Relaxed structures: amorphous Si63B19P10La8 oxide

A learned potential made each cell by melting and quenching, and DFT then relaxed it at 0 K.

A cell of the glass, with its volume free (B6La3O63P3Si21), relaxed in r2SCAN+rVV10:
96
Lattice="11.327 0 0 0 11.327 0 0 0 11.327" pbc="T T T"
O 1.33 6.504 0.115
O 8.989 7.208 0.087
Si 4.339 1.191 0.507
Si 1.569 0.515 0.626
Si 0.76 5.064 0.666
O 3.903 2.71 0.791
B 6.137 6.961 0.893
B 2.217 9.367 1.039
O 4.933 7.486 1.26
O 1.318 10.371 1.256
B 8.554 7.286 1.362
O 1.991 4.366 1.455
O 1.709 1.672 1.715
O 7.227 7.218 1.695
O 10.987 5.51 1.763
O 4.552 0.39 1.882
Si 2.666 2.977 1.865
O 2.978 8.946 2.063
O 9.447 7.461 2.419
Si 4.404 8.337 2.522
O 5.431 9.513 2.936
O 8.621 2.389 3.04
Si 10.379 6.266 2.997
O 11.058 3.167 3.109
Si 5.373 11.107 3.103
O 6.834 0.428 3.217
O 5.983 2.929 3.242
O 3.312 2.961 3.34
O 10.424 0.695 3.475
O 4.705 5.181 3.473
P 10.125 2.174 3.634
Si 7.189 1.953 3.67
O 9.316 5.3 3.827
O 4.136 7.427 3.807
B 3.792 6.104 3.862
Si 4.666 3.61 3.961
O 0.091 6.81 4.109
O 2.55 5.754 4.307
O 4.531 0.197 4.45
O 2.084 10.717 4.401
B 8.68 5.185 4.923
Si 1.333 6.452 5.117
La 10.93 10.369 5.073
O 9.838 2.461 5.19
P 3.311 10.932 5.2
O 7.311 1.995 5.306
O 4.761 3.538 5.542
O 1.753 7.927 5.685
O 3.876 9.566 5.722
O 7.995 5.113 5.946
O 9.041 0.009 5.998
Si 8.746 1.551 6.047
O 0.478 0.597 6.298
O 0.908 5.41 6.268
O 3.133 0.585 6.396
Si 2.973 8.484 6.615
O 1.82 2.88 6.74
Si 1.718 1.292 6.963
O 3.847 7.153 6.972
La 6.292 3.787 7.115
O 10.988 8.938 7.164
Si 1.417 4.314 7.388
O 8.483 2.343 7.463
O 2.872 4.877 7.943
O 2.662 9.313 7.929
Si 3.763 6.165 8.262
O 5.883 0.11 8.503
O 0.292 4.11 8.472
O 1.682 0.887 8.564
O 5.333 5.785 8.585
P 11.065 8.825 8.634
O 10.33 1.11 8.724
Si 9.112 2.133 8.99
O 5.846 2.741 8.972
O 7.784 6.6 9.072
O 0.794 7.809 9.162
O 9.733 8.341 9.25
Si 0.311 0.452 9.324
O 0.102 10.149 9.342
La 4.32 10.1 9.306
Si 6.346 1.308 9.468
O 5.687 8.301 9.455
O 9.554 3.521 9.599
B 10.74 4.386 9.616
O 10.282 5.783 9.561
Si 6.245 6.819 9.551
O 3.184 6.9 9.577
O 7.942 1.374 9.816
Si 9.195 6.878 9.835
Si 1.894 7.483 10.328
O 0.18 4.152 10.843
O 0.443 0.854 10.875
O 5.592 0.905 10.898
O 6.211 6.24 11.075
O 2.372 8.86 11.072
O 3.048 0.387 11.161

A cell of the glass, with its volume free (B6La2O64P4Si21), relaxed in r2SCAN+rVV10:
97
Lattice="11.0944 0 0 0 11.0944 0 0 0 11.0944" pbc="T T T"
O 8.898 7.558 0.049
Si 3.526 5.906 0.499
O 3.675 9.663 0.507
O 6.875 1.893 0.681
O 6.551 8.377 0.686
O 1.166 9.763 0.742
O 3.488 4.357 0.94
O 4.881 6.475 1.13
O 2.392 6.849 1.142
B 1.057 7.113 1.089
Si 5.39 1.609 1.223
Si 10.014 4.575 1.423
O 0.543 4.694 1.602
O 9.589 3.027 1.722
O 0.496 1.442 1.789
O 5.331 0.136 1.877
Si 5.78 7.583 1.856
B 3.682 3.477 1.976
Si 4.211 10.07 2.04
O 4.852 2.799 2.178
O 0.474 7.447 2.289
O 9.215 5.595 2.397
P 10.528 2.096 2.63
O 4.936 8.725 2.639
O 2.643 3.244 2.82
O 6.798 6.741 2.768
Si 1.326 4.159 2.941
O 3.031 10.457 3.022
La 0.595 10.443 3.123
O 9.756 1.106 3.422
Si 8.038 5.984 3.419
O 0.14 3.216 3.561
O 1.832 5.502 3.698
Si 1.181 6.996 3.721
O 7.631 4.625 4.175
O 1.955 8.232 4.305
O 8.546 7.073 4.545
O 10.943 6.623 4.625
O 10.134 9.036 4.591
O 1.202 0.76 4.829
P 9.88 7.659 5.061
O 5.053 0.635 5.208
La 3.644 9.543 5.284
O 5.026 7.778 5.425
O 6.433 2.781 5.512
Si 7.153 4.26 5.672
O 10.401 2.632 5.892
Si 0.508 1.513 6.045
P 5.357 1.814 6.042
O 6.138 5.393 6.176
O 4.123 2.71 6.286
Si 5.722 6.935 6.564
O 9.869 7.47 6.592
O 8.389 4.125 6.69
O 1.591 2.458 6.868
O 10.923 0.359 6.956
Si 9.911 3.652 7.031
O 10.842 5 7.122
O 7.087 7.708 7.07
O 2.392 9.529 7.213
Si 2.976 2.976 7.437
O 8.805 9.85 7.439
O 6.202 10.125 7.438
O 5.852 1.381 7.472
Si 10.763 6.533 7.621
O 3.143 4.535 7.819
O 4.676 6.739 7.814
Si 7.422 9.099 7.81
O 1.092 7.262 7.861
B 5.642 0.106 8.027
Si 10.105 10.636 8.046
Si 1.466 8.818 8.276
O 9.939 2.866 8.447
Si 4.177 5.469 8.665
O 0.039 9.536 8.658
O 3.309 2.123 8.752
O 9.862 6.591 8.946
O 4.827 11.078 9.097
O 9.536 0.596 9.155
B 9.226 1.932 9.158
O 5.47 4.587 9.169
O 7.398 8.856 9.4
Si 3.733 0.986 9.767
O 2.262 8.78 9.761
O 8.154 2.36 9.867
B 6.452 5.016 10.04
O 3.428 5.995 9.995
O 6.82 6.335 10.051
O 2.393 0.122 10.156
Si 10.004 6.564 10.537
Si 7.401 7.761 10.565
B 7.343 2.788 10.851
O 6.978 4.115 10.919
P 2.296 9.834 10.886
O 9.726 5.03 11.006
O 0.373 7.019 11.014
O 4.332 1.634 11.086

A cell of the glass, with its volume free (B6La3O63P3Si21), relaxed in r2SCAN+rVV10:
96
Lattice="11.2267 0 0 0 11.2267 0 0 0 11.2267" pbc="T T T"
Si 9.51 6.2 0.086
O 4.997 5.256 0.264
O 5.197 0.893 0.602
B 4.229 1.902 0.585
O 1.62 11.116 0.639
O 5.565 9.534 0.691
O 10.457 5.193 0.887
O 10.107 9.321 1.039
O 8.316 6.674 1.083
Si 8.351 1.013 1.307
Si 5.712 10.916 1.544
O 3.535 2.319 1.641
O 7.839 2.473 1.849
O 1.384 3.997 1.922
O 7.293 11.124 1.882
O 9.76 0.666 1.97
La 1.075 1.557 1.998
O 2.742 6.632 2.035
Si 11.177 4.586 2.219
La 3.657 4.624 2.394
O 3.006 8.964 2.537
O 10.242 3.285 2.605
Si 7.977 6.36 2.648
B 2.543 7.669 2.842
O 4.872 10.805 2.898
Si 8.657 3.259 3.002
O 8.084 4.773 2.965
O 6.524 6.901 3.054
La 9.334 9.89 3.28
O 11.119 5.5 3.549
O 9.158 7.128 3.511
Si 4.045 9.612 3.61
B 6.315 8.165 3.668
O 7.297 9.042 3.815
O 1.953 1.645 4.027
O 1.931 7.515 4.082
O 5.014 8.39 4.063
O 0.129 9.492 4.125
O 8.539 2.527 4.455
Si 10.151 6.314 4.547
O 4.503 4.792 4.563
O 10.791 1.145 4.855
O 3.327 10.267 4.872
Si 0.875 8.363 4.973
Si 1.131 1.515 5.376
Si 9.372 1.574 5.49
O 9.202 5.409 5.483
O 10.971 7.292 5.496
B 5.215 5.154 5.589
O 6.591 5.214 5.662
O 8.47 0.215 5.782
O 1.108 2.891 6.223
O 1.592 8.919 6.322
Si 2.53 10.235 6.268
O 1.632 0.335 6.372
Si 7.947 5.371 6.494
O 9.687 2.213 6.908
O 4.591 5.563 6.868
O 6.239 10.51 6.96
Si 7.794 10.91 7.182
O 3.618 10.111 7.449
O 8.229 4.174 7.527
O 7.894 6.665 7.49
O 2.35 4.69 7.593
Si 1.203 3.387 7.788
O 8.672 9.674 7.765
P 3.808 4.812 7.929
Si 9.587 3.404 7.993
O 10.98 4.202 8.009
Si 5.011 10.625 8.032
O 4.537 3.492 8.18
O 7.817 0.795 8.34
O 4.844 0.93 8.5
O 1.667 2.442 8.907
B 8.895 9.159 8.998
Si 7.776 6.682 9.095
Si 4.973 2.318 9.275
O 3.875 5.665 9.25
O 5.408 9.678 9.295
O 9.193 2.77 9.427
O 6.258 6.225 9.503
Si 7.923 1.788 9.603
O 6.528 2.612 9.648
O 8.082 8.202 9.556
O 10 9.581 9.726
O 8.782 5.712 9.938
P 4.954 6.145 10.323
O 4.078 2.521 10.581
O 4.508 7.564 10.62
Si 4.647 9.2 10.637
O 3.184 9.801 10.649
O 0.962 9.108 10.748
O 10.512 7.379 10.78
O 8.208 0.934 10.931
P 10.69 8.905 10.974
B 1.937 10.075 11.147

A cell of the glass, with its volume free (B7La3O67P4Si21), relaxed in r2SCAN+rVV10:
102
Lattice="11.3618 0 0 0 11.3618 0 0 0 11.3618" pbc="T T T"
P 5.439 5.105 0.105
B 10.308 1.646 0.165
O 2.051 2.881 0.313
O 3.921 4.751 0.529
O 6.943 10.252 0.62
O 6.27 3.984 0.742
O 5.765 6.425 0.906
O 9.354 0.757 1.031
O 11.342 2.06 1.073
B 1.296 2.255 1.235
Si 7.83 9.041 1.2
La 0.55 8.602 1.541
La 8.26 3.623 1.824
O 9.249 9.662 1.779
O 11.34 10.841 1.997
P 9.866 11.082 2.04
O 8.068 5.785 2.192
Si 6.722 6.628 2.236
O 7.038 8.225 2.293
O 3.829 11.195 2.253
O 1.946 1.847 2.418
O 2.507 9.096 2.73
Si 3.168 1.111 3.09
O 7.065 1.579 3.337
O 0.008 7.521 3.329
P 3.539 10.01 3.285
O 9.232 0.05 3.402
O 5.78 6.284 3.488
O 9.394 2.718 3.596
O 4.356 1.98 3.701
Si 8.59 1.449 4.035
O 4.643 9.575 4.117
O 2.584 11.287 4.195
Si 5.864 2.165 4.305
O 6.207 3.762 4.267
Si 5.528 5.202 4.622
O 3.933 4.939 4.675
Si 10.71 7.365 4.787
O 11.314 10.672 4.856
O 9.282 8.048 4.958
O 10.901 5.803 5.24
Si 1.344 11.113 5.404
O 2.223 3.583 5.497
O 8.422 1.032 5.57
O 6.013 1.468 5.738
B 3.13 4.572 5.712
O 1.326 1.223 6.025
O 6.158 5.744 5.997
O 0.17 8.159 6.03
La 9.466 10.014 6.093
O 7.022 10.597 6.07
B 7.138 0.719 6.285
O 11.06 3.425 6.313
Si 1.187 2.753 6.437
O 2.018 10 6.383
O 6.613 8.346 6.532
B 6.158 9.642 6.525
Si 10.832 5.021 6.632
O 2.633 7.404 6.566
Si 1.516 8.51 6.806
O 3.311 5.183 6.927
B 3.534 6.528 7.101
Si 6.153 6.894 7.132
O 4.959 9.981 7.09
O 9.453 5.439 7.378
O 7.411 0.96 7.67
O 0.668 5.364 7.723
O 4.646 7.013 7.709
O 1.642 2.888 7.984
O 10.468 10.731 8.089
B 7.497 2.165 8.304
O 7.203 6.48 8.26
O 1.142 8.513 8.428
O 8.712 2.732 8.62
Si 8.714 6.155 8.632
Si 4.565 10.418 8.572
O 4.428 0.66 8.691
O 6.309 2.749 8.708
Si 1.104 4.193 8.79
O 9.351 7.649 8.968
O 3.241 9.577 8.972
Si 5.292 1.782 9.519
O 11.083 3.764 9.506
P 1.87 9.287 9.562
O 8.09 10.097 9.631
Si 10.941 10.928 9.58
Si 9.501 3.588 9.742
O 5.582 9.873 9.698
O 1.229 10.688 9.719
O 2.271 4.619 9.814
O 8.872 5.103 9.877
O 5.491 5.293 10.019
Si 9.061 8.837 10.031
O 4.185 2.653 10.28
O 6.355 0.888 10.439
O 10.673 0.934 10.358
Si 6.767 10.681 10.428
O 10.445 9.584 10.49
O 1.872 8.517 10.834
Si 3.145 3.738 10.873
O 9.423 2.817 11.187
O 8.404 8.12 11.343

A cell of the glass, with its volume free (B7La2O65P3Si22), relaxed in r2SCAN+rVV10:
99
Lattice="11.4474 0 0 0 11.4474 0 0 0 11.4474" pbc="T T T"
O 2.713 8.767 0.326
Si 8.391 9.12 0.263
O 9.369 1.69 0.519
O 7.416 3.475 0.469
P 3.128 7.291 0.549
B 1.929 0.639 0.561
O 8.567 10.666 0.725
O 3.169 3.919 0.776
La 6.633 6.02 0.797
Si 9.083 3.257 0.86
O 1.879 6.637 1.257
O 4.37 7.123 1.335
O 7.752 8.225 1.435
O 1.4 0.905 1.768
O 9.359 3.644 2.349
Si 3.429 3.774 2.364
O 5.053 3.768 2.589
P 1.623 6.098 2.747
B 1.54 1.811 2.805
O 0.282 5.51 2.776
O 2.802 2.435 2.948
O 7.975 6.424 2.907
B 8.013 7.968 2.854
O 2.816 5.141 3.025
O 9.287 8.482 3.239
O 0.536 2.068 3.615
O 1.928 7.332 3.628
O 6.936 8.499 3.693
O 6.139 1.627 3.912
Si 5.866 3.23 3.897
O 7.271 4.044 3.986
Si 7.429 5.635 4.209
La 10.555 3.606 4.264
O 5.936 6.22 4.496
O 0.029 8.844 4.562
Si 9.904 9.093 4.568
O 9.665 10.729 4.698
Si 6.04 7.815 4.839
O 4.754 10.999 4.829
Si 1.425 8.186 4.961
O 4.581 8.405 5.006
Si 5.945 0.596 5.164
O 4.945 3.575 5.175
O 2.375 9.491 5.175
O 9.172 1.671 5.345
O 0.893 4.656 5.274
O 8.418 5.995 5.45
Si 3.928 9.775 5.53
O 7.389 11.292 5.453
P 8.899 0.248 5.63
O 9.312 8.473 5.938
O 1.355 7.147 6.198
O 6.784 7.903 6.297
Si 8.291 7.332 6.434
O 5.615 1.432 6.51
Si 0.889 5.584 6.541
Si 5.199 2.999 6.67
O 10.797 5.636 7.099
O 4.078 10.046 7.104
O 9.325 11.325 7.087
O 6.485 3.81 7.253
O 3.79 3.076 7.432
O 1.808 4.968 7.74
O 8.649 6.895 7.928
O 8.684 4.309 8.044
B 7.46 3.731 8.217
Si 9.637 5.624 8.21
Si 3.048 4.178 8.361
O 7.526 10.078 8.415
O 4.148 7.802 8.458
Si 9.047 10.621 8.539
Si 4.104 9.411 8.575
O 4.228 5.225 8.663
O 10.164 9.496 8.87
O 7.212 3.002 9.341
O 2.789 9.885 9.372
O 5.389 9.891 9.406
Si 4.435 6.582 9.477
B 6.726 9.668 9.457
O 2.643 3.406 9.726
O 10.305 5.768 9.653
O 9.146 0.243 9.751
B 10.638 8.978 10.066
O 5.803 6.559 10.244
O 0.543 8.798 10.203
O 3.16 6.639 10.596
O 7.258 9.096 10.56
Si 1.842 9.625 10.639
Si 6.627 2.578 10.771
O 5.042 2.835 10.818
B 9.617 5.328 10.783
O 6.996 1.025 11.033
Si 3.429 2.858 11.017
O 9.834 8.671 11.119
Si 8.547 0.531 11.243
O 9.963 4.069 11.215
O 8.611 6.021 11.312
O 2.903 1.389 11.392
O 1.433 10.987 11.356

A cell of the glass, with its volume free (B6La3O63P3Si21), relaxed in r2SCAN+rVV10:
96
Lattice="10.9554 0 0 0 10.9554 0 0 0 10.9554" pbc="T T T"
O 9.267 4.2 0.003
La 10.573 2.17 0.133
Si 7.809 8.131 0.313
O 7.138 6.629 0.538
O 2.649 10.913 0.526
O 6.759 9.218 0.889
O 9.219 8.02 1.049
O 1.376 6.111 1.108
O 5.091 5.072 1.229
O 1.677 2.044 1.327
La 9.841 5.976 1.603
B 1.839 0.494 1.682
O 0.54 10.851 1.825
B 5.978 9.29 1.998
O 4.3 2.725 2.134
O 4.761 8.655 2.051
O 9.183 2.657 2.245
O 6.862 3.614 2.298
Si 5.264 3.994 2.401
B 1.794 6.31 2.376
Si 2.788 2.288 2.534
O 2.87 7.036 2.765
O 2.683 0.691 2.853
P 7.935 2.779 3.049
O 6.387 9.957 3.11
O 9.001 10.559 3.066
Si 10.624 10.673 3.2
O 7.215 1.455 3.328
Si 4.001 8.031 3.342
O 0.973 5.709 3.361
O 2.287 3.456 3.512
O 9.003 5.793 3.623
Si 7.556 10.854 3.74
O 4.935 4.615 3.842
O 10.945 1.088 3.992
O 0.129 9.31 3.975
O 5.08 7.203 4.211
Si 1.307 4.454 4.339
O 3.372 9.122 4.341
O 8.123 3.447 4.429
O 10.91 3.638 4.661
Si 8.367 5.053 4.86
Si 5.368 5.782 4.893
Si 0.028 2.105 5.239
O 6.911 5.648 5.221
O 7.321 10.778 5.317
Si 0.113 9.34 5.608
O 3.651 0.452 5.696
O 2.044 4.961 5.684
Si 3.119 9.871 5.735
O 1.498 1.995 5.891
O 3.869 3.055 6.047
O 1.556 9.893 6.09
O 9.936 10.371 6.053
O 9.847 1.819 6.307
O 9.14 5.1 6.273
O 4.51 5.598 6.263
O 10.879 7.876 6.287
Si 2.99 1.732 6.389
Si 3.353 4.518 6.537
Si 7.366 10.488 6.909
B 9.734 0.55 6.969
O 3.85 9.192 7.007
O 7.66 8.889 7.096
O 8.469 0.431 7.64
O 5.905 10.755 7.625
Si 8.81 5.533 7.785
Si 0.148 7.559 7.873
O 10.869 0.466 7.989
O 2.923 1.658 8.021
O 7.458 6.426 7.967
O 2.967 4.334 8.129
Si 4.854 9.654 8.18
O 1.613 7.162 8.307
Si 7.188 7.972 8.341
O 10.044 6.429 8.351
O 5.628 8.321 8.626
O 8.633 4.213 8.696
O 10.618 8.967 8.672
Si 2.671 2.927 8.997
P 0.047 10.389 9.093
O 1.622 10.334 9.289
O 4.023 10.244 9.499
O 1.281 3.088 9.734
O 7.991 8.375 9.682
O 4.938 6.111 9.89
B 8.266 4.261 10.029
La 2.728 6.254 10.026
O 3.915 2.884 10.094
P 2.742 9.933 10.326
O 10.333 10.869 10.337
B 4.963 2.154 10.403
O 6.936 4.361 10.35
O 5.937 1.5 10.733
O 2.648 8.512 10.723
Si 6.016 5.578 10.913
